Relaxed structures from a DFT study of an O vacancy near the interface of orthorhombic Hf0.5Zr0.5O2(100) on amorphous SiO2

They can include metastable forms and reference structures, such as a clean host or a free molecule. Learned potentials proposed many of the starting structures, and made any amorphous part.

A reaction's end (H2Hf25O173Si37Zr25), relaxed in HSE06:
262
Lattice="11.3069 0 0 0.0483 11.343 0 0 0 25.8547" pbc="T T T"
O 9.706 7.997 0.024
O 11.222 10.265 0.059
O 6.766 1.068 0.159
O 2.901 6.007 0.183
O 4.972 7.652 0.24
O 9.332 1.885 0.265
O 0.356 6.79 0.336
O 7.283 8.855 0.252
O 4.929 4.149 0.401
O 2.474 10.931 0.386
Zr 9.129 4.131 0.947
Hf 1.108 4.977 0.949
Zr 2.433 1.845 0.96
Hf 3.577 9.297 1.06
Zr 11.308 8.605 1.213
Zr 4.669 5.843 1.31
Zr 6.85 10.7 1.279
Hf 10.476 0.615 1.441
Hf 5.937 2.79 1.354
Hf 8.243 7.412 1.407
O 4.261 1.634 1.787
O 10.921 3.72 1.844
O 8.807 10.759 1.751
O 6.608 6.222 1.876
O 1.873 8.475 1.894
O 7.704 3.342 2.423
O 2.03 3.426 2.434
O 5.332 10.11 2.405
O 0.943 1.11 2.471
O 8.902 5.625 2.588
O 9.918 7.946 2.57
O 6.497 1.038 2.736
O 3.228 5.607 2.673
O 4.166 7.94 2.665
O 11.041 10.247 2.699
O 0.722 6.165 2.942
O 5.309 4.064 2.992
O 7.499 8.714 2.956
O 3.027 10.771 3.047
O 9.807 1.645 3.104
Zr 4.611 0.531 3.616
Zr 0.271 2.866 3.617
Zr 2.432 7.345 3.62
Zr 7.072 5.136 3.651
Zr 9.28 9.712 3.729
Hf 7.966 1.829 4.018
Hf 3.443 4.097 4.019
Hf 10.318 6.317 4.018
Hf 5.662 8.615 3.963
Hf 1.269 10.902 3.994
O 3.522 2.011 4.469
O 10.36 4.261 4.522
O 5.851 6.558 4.472
O 1.272 8.818 4.509
O 8.121 11.123 4.53
O 5.079 10.365 5.026
O 0.525 1.309 5.051
O 7.319 3.577 5.051
O 2.77 5.839 5.125
O 9.589 8.115 5.058
O 1.695 3.574 5.219
O 8.49 5.844 5.221
O 6.209 1.312 5.322
O 3.969 8.1 5.266
O 10.733 10.399 5.284
O 4.711 4.291 5.698
O 0.199 6.557 5.714
O 6.99 8.848 5.66
O 2.481 11.117 5.726
O 9.19 2.043 5.754
Zr 2.316 1.827 6.285
Zr 9.128 4.101 6.295
Zr 4.59 6.369 6.278
Zr 0.091 8.654 6.276
Zr 6.871 10.907 6.28
Hf 10.381 0.656 6.63
Hf 5.876 2.902 6.644
Hf 8.138 7.453 6.59
Hf 3.648 9.7 6.614
Hf 1.376 5.162 6.651
O 6.439 6.282 7.108
O 1.933 8.574 7.127
O 4.15 1.773 7.172
O 10.96 4.011 7.172
O 8.691 10.867 7.186
O 0.844 1.169 7.649
O 9.908 7.989 7.642
O 5.407 10.259 7.638
O 7.642 3.459 7.706
O 3.162 5.687 7.688
O 8.786 5.719 7.839
O 11.054 10.253 7.848
O 6.535 1.173 7.948
O 2.01 3.421 7.902
O 4.272 8.009 7.871
O 0.771 6.303 8.335
O 7.533 8.606 8.318
O 9.791 1.785 8.416
O 5.272 4.001 8.385
O 3.06 10.852 8.372
Zr 4.758 0.653 8.918
Zr 0.205 2.91 8.947
Zr 6.95 5.257 8.904
Zr 2.504 7.473 8.889
Zr 9.25 9.759 8.887
Hf 10.223 6.444 9.182
Hf 1.22 10.889 9.205
Hf 7.935 1.962 9.319
Hf 3.445 4.114 9.302
Hf 5.712 8.715 9.281
O 5.705 6.637 9.68
O 1.226 8.82 9.657
O 10.34 4.386 9.821
O 3.589 2.009 9.954
O 8.321 11.307 9.994
O 0.624 1.291 10.233
O 2.745 5.87 10.236
O 9.615 8.18 10.226
O 5.169 10.49 10.221
O 7.308 3.744 10.386
O 8.431 6 10.4
O 10.719 10.414 10.398
O 1.662 3.577 10.533
O 6.193 1.486 10.587
O 3.903 8.242 10.564
O 7.014 8.969 10.937
O 4.672 4.346 11.012
O 0.034 6.583 11.013
O 9.118 2.234 11.073
O 2.294 10.913 11.107
Zr 0.138 8.69 11.442
Zr 2.303 1.647 11.47
Zr 9.045 4.295 11.479
Zr 4.444 6.443 11.454
Zr 6.689 10.984 11.643
Hf 9.834 0.429 11.684
Hf 1.204 5.208 11.836
Hf 8.239 7.595 11.843
Hf 5.907 3.083 12.073
O 6.39 6.398 12.145
O 1.817 8.339 12.305
Hf 3.35 9.582 12.34
O 10.901 3.84 12.402
O 8.386 11.035 12.599
H 0.651 1.317 12.653
O 2.954 5.834 12.794
O 9.887 8.33 12.861
O 3.479 0.904 12.955
O 8.819 5.827 12.98
O 10.957 10.524 13.004
O 6.082 1.292 13.085
O 1.862 3.185 13.126
O 5.213 10.393 13.097
H 10.051 1.8 13.236
O 7.461 3.844 13.195
O 4.62 7.738 13.198
Si 0.114 2.591 13.315
O 4.468 3.38 13.482
O 7.303 8.28 13.542
Si 6.113 7.241 13.57
O 0.737 5.828 13.719
Si 4.827 0.515 13.781
Si 10.339 9.407 14.023
Si 7.839 5.175 14.129
O 2.757 9.847 14.232
Si 3.076 3.442 14.282
Si 2.208 6.086 14.287
O 6.506 6.02 14.604
O 0.309 8.794 14.78
O 0.118 2.626 14.897
O 2.81 4.816 15.088
O 2.465 7.392 15.174
Si 1.876 8.908 15.187
O 9.215 9.647 15.16
O 4.823 0.696 15.399
O 2.882 2.308 15.423
O 8.718 4.987 15.466
O 0.395 0.254 16.056
Si 11.181 1.765 16.224
Si 4.125 1.852 16.337
O 9.542 7.349 16.42
O 9.587 1.684 16.512
O 5.064 3.177 16.515
Si 9.233 8.934 16.629
Si 9.432 5.765 16.709
O 1.788 9.474 16.722
O 10.816 4.989 17.043
Si 0.575 10.436 17.193
O 7.504 3.053 17.285
O 0.593 2.613 17.398
O 7.807 9.123 17.425
O 10.469 9.642 17.423
Si 6.055 3.578 17.728
O 3.692 1.414 17.844
Si 8.738 2.173 17.794
Si 11.092 3.807 18.134
O 6.121 5.151 18.136
O 8.646 5.587 18.094
O 8.169 0.901 18.596
O 0.904 11.252 18.553
O 9.73 3.099 18.688
Si 7.093 8.912 18.893
O 5.578 2.742 19.024
Si 7.353 5.81 18.997
O 5.48 9.054 19.181
Si 4.262 1.854 19.315
O 7.322 7.379 19.307
O 0.634 4.349 19.365
O 1.288 6.901 19.714
Si 8.469 0.074 19.947
O 7.801 9.975 19.885
Si 0.324 10.92 20.021
O 4.701 0.538 20.117
O 10.083 11.244 20.128
O 0.53 9.344 20.159
O 3.312 2.669 20.362
O 7.478 5.059 20.414
Si 1.164 5.437 20.394
O 3.092 8.738 20.399
Si 1.57 8.226 20.602
Si 4.697 8.801 20.601
O 2.635 5.086 20.923
O 1 0.423 21.169
O 7.974 0.937 21.198
O 5.089 4.362 21.21
Si 3.579 3.898 21.419
O 5.187 7.457 21.361
Si 4.697 0.174 21.697
Si 6.593 4.625 21.689
O 0.202 5.525 21.697
O 5.071 9.949 21.683
O 1.146 7.917 22.138
O 7.23 3.271 22.27
O 3.281 0.436 22.373
Si 7.253 1.673 22.405
O 5.766 1.06 22.52
Si 1.71 0.646 22.582
O 6.515 5.783 22.82
Si 0.489 6.616 22.863
Si 5.476 7.027 22.896
O 3.374 3.648 23.013
O 1.398 2.119 23.175
O 4.112 6.672 23.67
O 10.435 6.79 23.705
O 1.264 10.912 23.697
O 8.098 1.399 23.766
O 6.182 8.223 23.754
O 1.638 6.192 23.899
Si 2.517 2.847 24.136
Si 2.856 6.937 24.686
O 3.321 1.744 24.981
O 2.692 8.466 25.176
Si 7.953 1.904 25.27
Si 10.213 6.457 25.29
Si 5.9 8.68 25.259
Si 1.166 11.099 25.281
O 1.884 3.584 25.493
O 10.7 4.809 25.536
O 7.47 3.405 25.639
O 5.229 10.103 25.645
O 0.613 1.221 25.8
O 8.665 5.909 25.834
